Relaxed point defects in Mg3Hg2Se5 (C2)

Each is one defect in a periodic cell, named by the atoms that it adds and removes. Nearby atoms may have rearranged, and its site needn't be the most stable one. Unless it was free, the lattice is the bulk crystal's, which may come from another functional.

One Se vacancy (Hg12Mg18Se29), relaxed in r2SCAN+rVV10:
59
Lattice="-0.0148 9.0199 -6.7414 0.0148 9.0199 6.7414 13.3873 18.0399 0.0292" pbc="T T T"
Hg 4.146 15.01 -5.585
Hg 10.77 24.095 -5.389
Se 6.051 16.608 -4.659
Se 12.862 25.666 -4.728
Mg 1.323 12.061 -4.184
Mg 7.999 21.049 -4.015
Se 3.349 13.419 -3.467
Se 10.05 22.466 -3.389
Mg 5.294 18.079 -2.68
Mg 12.125 21.105 -2.703
Mg 12.072 27.061 -2.715
Mg 5.301 12 -2.618
Se 0.639 10.594 -2.18
Se 0.716 4.443 -1.986
Se 7.276 13.551 -2.047
Se 7.284 19.584 -2.02
Hg 2.582 14.855 -1.37
Hg 9.349 18.025 -1.351
Hg 9.33 24.073 -1.381
Hg 2.662 9.095 -1.224
Se 4.727 16.436 -0.759
Se 11.458 19.563 -0.727
Se 4.488 22.28 -0.728
Se 11.442 25.564 -0.733
Se 11.471 31.562 -0.718
Se 4.734 10.583 -0.562
Hg 2.117 20.289 -0.25
Mg 0.004 5.969 -0.109
Mg 0.017 11.968 -0.069
Mg 6.668 8.997 0.024
Mg 6.697 14.947 0.015
Mg 6.599 21.044 -0.013
Se 1.931 7.482 0.738
Se 8.615 16.517 0.74
Se 8.566 22.552 0.703
Se 8.621 28.545 0.745
Se 1.935 13.457 0.763
Hg 10.661 21.056 1.356
Hg 10.764 27.072 1.371
Hg 4.453 17.636 1.518
Hg 3.965 11.937 1.713
Se 12.765 22.605 2.004
Se 12.819 28.613 2.037
Se 6.063 13.578 2.097
Se 6.085 19.598 2.089
Mg 1.385 9.026 2.709
Mg 7.996 24.051 2.71
Mg 1.286 14.939 2.764
Mg 8.014 17.999 2.756
Se 10.035 19.434 3.385
Se 10.049 25.439 3.372
Se 3.295 16.412 3.476
Se 3.221 10.46 3.729
Mg 12.091 24.046 4.036
Mg 5.278 14.882 4.181
Se 0.641 7.555 4.701
Se 7.207 16.542 4.728
Hg 9.365 21.04 5.426
Mg 0.037 9.055 6.667
